Relaxed structures: P42/mnm ZnF2(110) on P-3m1 SrMg2As2(0001)

5 cells of ZnF2(110) on 6 of SrMg2As2(0001), with [1-1-2] along [11-20]; the film is strained by +1.9% and −4.8% in the plane and +0.2% along its normal. The learned potential PET-MAD placed the film on the substrate, for up to three pairs of terminations. DFT then relaxed up to 6 Å on each side of the interface, with the rest of the substrate held and the rest of the film rigid, and the same atoms of each slab alone.

The interface (36 As, 120 F, 36 Mg, 18 Sr and 60 Zn atoms), relaxed in r2SCAN+rVV10:
270
Lattice="-8.804 0 0 2.201 -11.4367 0 0 0 56" pbc="T T F"
Mg -4.406 -10.162 7.488
Mg -0.004 -10.162 7.488
Mg -6.607 -6.35 7.488
Mg -2.205 -6.35 7.488
Mg -4.406 -2.538 7.488
Mg -0.004 -2.538 7.488
As -6.606 -8.893 8.074
As -2.204 -8.893 8.074
As -4.405 -5.081 8.074
As -0.003 -5.081 8.074
As -6.606 -1.269 8.074
As -2.204 -1.269 8.074
Sr -6.602 -11.432 10.085
Sr -2.2 -11.432 10.085
Sr -4.401 -7.62 10.085
Sr 0.001 -7.62 10.085
Sr -6.602 -3.808 10.085
Sr -2.2 -3.808 10.085
As -4.402 -10.166 12.004
As 0 -10.166 12.004
As -6.603 -6.354 12.004
As -2.201 -6.354 12.004
As -4.402 -2.542 12.004
As 0 -2.542 12.004
Mg -6.603 -8.895 12.81
Mg -2.201 -8.895 12.81
Mg -4.402 -5.083 12.81
Mg 0 -5.083 12.81
Mg -6.603 -1.271 12.81
Mg -2.201 -1.271 12.81
Mg -4.402 -10.166 14.709
Mg 0 -10.166 14.709
Mg -6.603 -6.354 14.709
Mg -2.201 -6.354 14.709
Mg -4.402 -2.542 14.709
Mg 0 -2.542 14.709
As -6.603 -8.895 15.515
As -2.201 -8.895 15.515
As -4.402 -5.083 15.515
As 0 -5.083 15.515
As -6.603 -1.271 15.515
As -2.201 -1.271 15.515
Sr -4.402 -7.625 17.454
Sr 0 -7.625 17.454
Sr -6.603 -3.812 17.454
Sr -2.201 -3.812 17.454
Sr -4.402 0 17.454
Sr 0 0 17.454
As -4.402 -10.166 19.393
As 0 -10.166 19.393
As -6.603 -6.354 19.393
As -2.201 -6.354 19.393
As -4.402 -2.542 19.393
As 0 -2.542 19.393
Mg -6.603 -8.895 20.199
Mg -2.201 -8.895 20.199
Mg -4.402 -5.083 20.199
Mg 0 -5.083 20.199
Mg -6.603 -1.271 20.199
Mg -2.201 -1.271 20.199
Mg -4.402 -10.166 22.098
Mg 0 -10.166 22.098
Mg -6.603 -6.354 22.098
Mg -2.201 -6.354 22.098
Mg -4.402 -2.542 22.098
Mg 0 -2.542 22.098
As -6.577 -8.897 22.919
As -2.218 -8.899 22.903
As -4.424 -5.095 22.914
As 0.022 -5.075 22.888
As -6.592 -1.272 22.923
As -2.199 -1.269 22.877
Sr 0.026 -7.604 24.774
Sr -2.223 -3.811 24.794
Sr 0.003 -0.062 24.78
Sr -4.408 -7.638 24.919
Sr -6.579 -3.818 24.923
Sr -4.377 0.001 24.857
As 0.091 -10.15 26.47
As -2.221 -6.365 26.471
As -0.039 -2.614 26.75
As -4.321 -2.478 26.836
As -6.649 -6.381 27.118
As -4.18 -10.138 27.375
Mg -2.11 -1.16 27.363
Mg -1.835 -8.728 27.501
Mg -0.283 -5.133 27.577
Mg -6.642 -1.393 27.567
Mg -4.173 -5.004 27.757
Mg -6.758 -9.2 27.963
F 1.457 -10.708 29.249
F -0.872 -8.286 29.176
Zn -6.746 -5.634 29.34
F -3.4 -5.897 29.37
F -5.306 -4.084 29.437
F -7.33 -1.444 29.38
Zn -3.211 -10.616 29.576
F -0.806 -5.412 29.586
F -6.922 -8.376 29.861
F -1.172 -10.846 30.194
F -1.14 -1.671 30.349
F -3.233 -8.463 30.357
Zn -1.872 -7.009 30.357
F -7.673 -4.09 30.432
F -5.028 -1.186 30.407
Zn 0.226 -9.455 30.513
F -2.831 -3.423 30.537
Zn -0.818 -3.661 30.577
Zn -8.505 -0.278 30.622
F -4.902 -10.348 30.722
Zn -5.137 -8.323 30.712
Zn -6.343 -2.633 30.66
Zn -3.115 -1.389 30.654
F -5.554 -6.35 30.792
Zn -4.131 -4.914 30.945
F -0.689 -8.138 31.733
F 1.287 -10.561 31.841
F -2.726 -5.963 31.877
F -7.541 -1.546 31.903
F -5.202 -3.612 31.97
F -0.801 -3.697 32.532
F -2.952 -10.552 32.602
F -5.222 -8.307 32.636
F -7.452 -6.015 32.627
F -2.969 -1.392 32.586
F -5.434 -10.829 33.844
Zn -0.768 -8.247 33.829
F -2.744 -7.999 33.818
F -4.917 -5.718 33.755
Zn 0.342 -4.862 33.837
F -3.206 -3.963 33.84
Zn 1.405 -10.547 33.9
F -0.56 -10.262 33.875
Zn -4.047 -9.452 33.86
F 1.19 -8.546 33.872
Zn -6.324 -7.088 33.874
Zn -2.958 -6 33.93
F -7.178 -3.414 33.928
F -5.412 -1.673 33.894
Zn -7.389 -1.393 33.911
F -0.58 -1.134 33.877
Zn -4.116 -0.22 33.858
F -1.006 -6.247 33.985
Zn -5.202 -3.694 33.961
Zn -1.883 -2.554 33.953
F -2.981 -10.549 35.207
F -5.182 -8.261 35.207
F -7.383 -5.974 35.207
F -0.78 -3.687 35.207
F -2.981 -1.399 35.207
F 1.42 -10.548 35.9
F -0.781 -8.261 35.9
F -2.982 -5.973 35.9
F -5.183 -3.686 35.9
F -7.384 -1.399 35.9
F -1 -10.819 37.213
Zn -2.98 -10.549 37.213
F -4.96 -10.279 37.213
Zn 0.319 -9.403 37.213
F -3.201 -8.532 37.213
Zn -5.181 -8.261 37.213
F -7.162 -7.991 37.213
Zn -1.882 -7.116 37.213
F -5.402 -6.244 37.213
Zn -7.382 -5.974 37.213
F -0.558 -5.704 37.213
Zn -4.083 -4.829 37.213
F -7.603 -3.957 37.213
Zn -0.779 -3.687 37.213
F -2.76 -3.417 37.213
Zn -6.284 -2.541 37.213
F -1 -1.67 37.213
Zn -2.98 -1.399 37.213
F -4.961 -1.129 37.213
Zn -8.485 -0.254 37.213
F 1.421 -10.549 38.527
F -0.78 -8.261 38.527
F -2.981 -5.974 38.527
F -5.182 -3.687 38.527
F -7.383 -1.399 38.527
F -2.982 -10.548 39.219
F -5.183 -8.261 39.219
F -7.384 -5.973 39.219
F -0.781 -3.686 39.219
F -2.982 -1.399 39.219
F -5.402 -10.819 40.533
Zn 1.422 -10.549 40.533
F -0.559 -10.279 40.532
Zn -4.083 -9.403 40.533
F 1.201 -8.532 40.533
Zn -0.779 -8.261 40.533
F -2.76 -7.991 40.532
Zn -6.284 -7.116 40.533
F -1 -6.244 40.533
Zn -2.98 -5.974 40.533
F -4.96 -5.704 40.532
Zn 0.319 -4.829 40.533
F -3.201 -3.957 40.533
Zn -5.181 -3.687 40.533
F -7.162 -3.417 40.532
Zn -1.882 -2.541 40.533
F -5.402 -1.67 40.533
Zn -7.382 -1.399 40.533
F -0.559 -1.129 40.532
Zn -4.083 -0.254 40.533
F -2.981 -10.549 41.846
F -5.182 -8.261 41.846
F -7.383 -5.974 41.846
F -0.78 -3.687 41.846
F -2.981 -1.399 41.846
F 1.42 -10.548 42.539
F -0.781 -8.261 42.539
F -2.982 -5.973 42.539
F -5.183 -3.686 42.539
F -7.384 -1.399 42.539
F -1.004 -10.814 43.837
Zn 0.318 -9.405 43.796
F -3.205 -8.526 43.837
Zn -1.883 -7.118 43.796
F -5.406 -6.239 43.837
Zn -4.083 -4.831 43.796
F -7.607 -3.952 43.837
Zn -6.285 -2.543 43.796
F -1.004 -1.664 43.837
Zn -8.486 -0.256 43.796
Zn -2.982 -10.547 43.906
F -4.964 -10.284 43.852
Zn -5.183 -8.26 43.906
F -7.165 -7.997 43.852
Zn -7.384 -5.973 43.906
F -0.562 -5.709 43.852
Zn -0.781 -3.685 43.906
F -2.763 -3.422 43.852
Zn -2.982 -1.398 43.906
F -4.964 -1.135 43.852
F 1.416 -10.554 45.116
F -0.785 -8.266 45.116
F -2.986 -5.979 45.116
F -5.187 -3.692 45.116
F -7.388 -1.404 45.116
F -2.97 -10.537 45.898
F -5.171 -8.25 45.898
F -7.372 -5.962 45.898
F -0.769 -3.675 45.898
F -2.97 -1.388 45.898
Zn 1.424 -10.548 47.065
Zn -0.777 -8.261 47.065
Zn -2.978 -5.973 47.065
Zn -5.179 -3.686 47.065
Zn -7.38 -1.399 47.065
F -5.45 -10.847 47.276
F -0.502 -10.246 47.31
F 1.153 -8.56 47.276
F -2.703 -7.959 47.31
F -1.048 -6.273 47.276
F -4.904 -5.672 47.31
F -3.249 -3.985 47.276
F -7.105 -3.384 47.31
F -5.45 -1.698 47.276
F -0.502 -1.097 47.31
Zn -4.077 -9.405 47.366
Zn -6.278 -7.117 47.366
Zn 0.325 -4.83 47.366
Zn -1.876 -2.543 47.366
Zn -4.077 -0.256 47.366
F -2.983 -10.557 48.492
F -5.184 -8.27 48.492
F -7.385 -5.982 48.492
F -0.782 -3.695 48.492
F -2.983 -1.408 48.492

The strained slab of P42/mnm ZnF2(110) alone (120 F and 60 Zn atoms), relaxed in r2SCAN+rVV10:
180
Lattice="-8.804 0 0 2.201 -11.4367 0 0 0 33.6" pbc="T T F"
F 1.577 -10.386 7.211
F -0.624 -8.1 7.211
F -2.825 -5.812 7.211
F -5.025 -3.525 7.211
F -7.226 -1.237 7.21
F -1.065 -10.858 8.114
F -3.267 -8.57 8.114
F -5.468 -6.283 8.114
F -7.669 -3.995 8.115
F -1.065 -1.708 8.115
Zn 0.326 -9.393 8.312
Zn -1.875 -7.105 8.312
Zn -4.076 -4.818 8.312
Zn -6.277 -2.531 8.312
Zn -8.478 -0.243 8.312
Zn -2.953 -10.528 8.605
Zn -5.155 -8.241 8.605
Zn -7.356 -5.954 8.605
Zn -0.753 -3.667 8.605
Zn -2.953 -1.379 8.605
F -4.902 -10.251 8.663
F -7.104 -7.964 8.662
F -0.501 -5.677 8.662
F -2.702 -3.389 8.662
F -4.903 -1.102 8.664
F 1.302 -10.678 9.754
F -0.9 -8.391 9.754
F -3.101 -6.104 9.754
F -5.302 -3.816 9.754
F -7.502 -1.528 9.754
F -2.854 -10.452 10.543
F -5.056 -8.165 10.543
F -7.257 -5.878 10.543
F -0.653 -3.59 10.543
F -2.854 -1.302 10.543
F -5.362 -10.801 11.706
Zn 1.449 -10.555 11.748
F 1.241 -8.513 11.706
Zn -0.753 -8.268 11.748
F -0.96 -6.226 11.707
Zn -2.954 -5.981 11.748
F -3.161 -3.939 11.707
Zn -5.154 -3.693 11.748
F -5.362 -1.651 11.707
Zn -7.355 -1.406 11.748
F -0.515 -10.272 11.899
Zn -4.04 -9.393 11.858
F -2.716 -7.985 11.899
Zn -6.242 -7.106 11.858
F -4.917 -5.698 11.899
Zn 0.361 -4.818 11.858
F -7.118 -3.41 11.899
Zn -1.839 -2.531 11.858
F -0.515 -1.123 11.899
Zn -4.04 -0.243 11.858
F -2.953 -10.55 13.113
F -5.154 -8.263 13.113
F -7.355 -5.975 13.113
F -0.752 -3.688 13.113
F -2.953 -1.401 13.113
F 1.448 -10.549 13.806
F -0.752 -8.262 13.806
F -2.954 -5.975 13.806
F -5.154 -3.687 13.806
F -7.356 -1.4 13.806
F -0.972 -10.82 15.119
Zn -2.952 -10.55 15.119
F -4.932 -10.28 15.119
Zn 0.347 -9.405 15.119
F -3.173 -8.533 15.119
Zn -5.153 -8.263 15.119
F -7.133 -7.993 15.119
Zn -1.854 -7.117 15.119
F -5.374 -6.246 15.119
Zn -7.354 -5.976 15.119
F -0.53 -5.705 15.119
Zn -4.055 -4.83 15.119
F -7.575 -3.958 15.119
Zn -0.751 -3.688 15.119
F -2.731 -3.418 15.119
Zn -6.256 -2.543 15.119
F -0.972 -1.671 15.119
Zn -2.952 -1.401 15.119
F -4.932 -1.131 15.119
Zn -8.457 -0.255 15.119
F 1.449 -10.55 16.433
F -0.752 -8.263 16.433
F -2.953 -5.975 16.433
F -5.154 -3.688 16.433
F -7.355 -1.401 16.433
F -2.954 -10.549 17.126
F -5.154 -8.262 17.126
F -7.356 -5.975 17.126
F -0.752 -3.687 17.126
F -2.954 -1.4 17.126
F -5.374 -10.82 18.439
Zn 1.45 -10.55 18.439
F -0.53 -10.28 18.439
Zn -4.055 -9.405 18.439
F 1.229 -8.533 18.439
Zn -0.751 -8.263 18.439
F -2.731 -7.993 18.439
Zn -6.256 -7.117 18.439
F -0.972 -6.246 18.439
Zn -2.952 -5.976 18.439
F -4.932 -5.705 18.439
Zn 0.347 -4.83 18.439
F -3.173 -3.958 18.439
Zn -5.153 -3.688 18.439
F -7.133 -3.418 18.439
Zn -1.854 -2.543 18.439
F -5.374 -1.671 18.439
Zn -7.354 -1.401 18.439
F -0.53 -1.131 18.439
Zn -4.055 -0.255 18.439
F -2.953 -10.55 19.752
F -5.154 -8.263 19.752
F -7.355 -5.975 19.752
F -0.752 -3.688 19.752
F -2.953 -1.401 19.752
F 1.448 -10.549 20.445
F -0.752 -8.262 20.445
F -2.954 -5.975 20.445
F -5.154 -3.687 20.445
F -7.356 -1.4 20.445
F -0.976 -10.815 21.743
Zn 0.346 -9.407 21.702
F -3.177 -8.528 21.743
Zn -1.854 -7.119 21.702
F -5.378 -6.24 21.743
Zn -4.055 -4.832 21.702
F -7.579 -3.953 21.743
Zn -6.256 -2.545 21.702
F -0.976 -1.666 21.743
Zn -8.457 -0.257 21.702
Zn -2.954 -10.549 21.812
F -4.936 -10.285 21.758
Zn -5.155 -8.261 21.812
F -7.137 -7.998 21.758
Zn -7.356 -5.974 21.812
F -0.534 -5.711 21.758
Zn -0.753 -3.687 21.812
F -2.735 -3.423 21.758
Zn -2.954 -1.399 21.812
F -4.936 -1.136 21.758
F 1.444 -10.555 23.022
F -0.757 -8.268 23.022
F -2.958 -5.981 23.022
F -5.159 -3.693 23.022
F -7.36 -1.406 23.022
F -2.942 -10.538 23.804
F -5.143 -8.251 23.804
F -7.344 -5.964 23.804
F -0.741 -3.676 23.804
F -2.942 -1.389 23.804
Zn 1.452 -10.55 24.971
Zn -0.749 -8.262 24.971
Zn -2.95 -5.975 24.971
Zn -5.151 -3.688 24.971
Zn -7.352 -1.4 24.971
F -5.422 -10.849 25.182
F -0.474 -10.248 25.216
F 1.181 -8.561 25.182
F -2.675 -7.96 25.216
F -1.02 -6.274 25.182
F -4.876 -5.673 25.216
F -3.221 -3.987 25.182
F -7.077 -3.386 25.216
F -5.422 -1.699 25.182
F -0.474 -1.099 25.216
Zn -4.048 -9.406 25.272
Zn -6.25 -7.119 25.272
Zn 0.354 -4.832 25.272
Zn -1.848 -2.544 25.272
Zn -4.049 -0.257 25.272
F -2.955 -10.558 26.398
F -5.156 -8.271 26.398
F -7.357 -5.984 26.398
F -0.754 -3.696 26.398
F -2.955 -1.409 26.398
